Relaxed crystal structures

W(N3)6 (P-3), relaxed in r2SCAN+rVV10:
{"group": "P-3", "cell": {"a": 9.277, "c": 7.262}, "sites": [["W", "2d", "1/3", "2/3", 0.0033], ["N", "6g", -0.0065, 0.2018, 0.1755], ["N", "6g", 0.0845, 0.3992, 0.5523], ["N", "6g", 0.1088, 0.3289, 0.1607], ["N", "6g", 0.1147, 0.4697, 0.6881], ["N", "6g", 0.1392, 0.5416, 0.8329], ["N", "6g", 0.2286, 0.7657, 0.1521]]}

YWN2 (P-1), relaxed in r2SCAN+rVV10:
{"group": "P-1", "cell": {"a": 6.372, "b": 6.401, "c": 5.632, "alpha": 73.68, "beta": 73.41, "gamma": 59.84}, "sites": [["Y", "1b", 0, 0, 0.5], ["Y", "1f", 0.5, 0, 0.5], ["Y", "1g", 0, 0.5, 0.5], ["Y", "1h", 0.5, 0.5, 0.5], ["W", "2i", 0.2187, 0.777, -0.0024], ["W", "2i", 0.2508, 0.2133, -0.0023], ["N", "2i", 0.3831, 0.3764, 0.2036], ["N", "2i", 0.8764, 0.878, 0.252], ["N", "2i", 0.3798, 0.8686, 0.2327], ["N", "2i", 0.8805, 0.3854, 0.2161]]}

ScWN2 (P-1), relaxed in r2SCAN+rVV10:
{"group": "P-1", "cell": {"a": 6.105, "b": 6.14, "c": 5.443, "alpha": 73.75, "beta": 73.56, "gamma": 59.87}, "sites": [["Sc", "1b", 0, 0, 0.5], ["Sc", "1f", 0.5, 0, 0.5], ["Sc", "1g", 0, 0.5, 0.5], ["Sc", "1h", 0.5, 0.5, 0.5], ["W", "2i", 0.2189, 0.7765, -0.0012], ["W", "2i", 0.252, 0.2133, -0.0031], ["N", "2i", 0.3791, 0.3752, 0.2226], ["N", "2i", 0.8721, 0.8743, 0.2747], ["N", "2i", 0.3771, 0.8625, 0.2552], ["N", "2i", 0.8759, 0.3847, 0.2364]]}

SrWN3 (C2/c), relaxed in r2SCAN+rVV10:
{"group": "C2/c", "cell": {"a": 9.498, "b": 11.545, "c": 5.911, "beta": 99.12}, "sites": [["Sr", "4e", 0, 0.342, 0.25], ["Sr", "4e", 0, 0.8746, 0.25], ["W", "8f", 0.2635, 0.0852, 0.2449], ["N", "8f", 0.0648, 0.101, 0.2194], ["N", "8f", 0.3585, 0.2092, 0.3528], ["N", "8f", 0.3164, 0.0366, 0.9568]]}
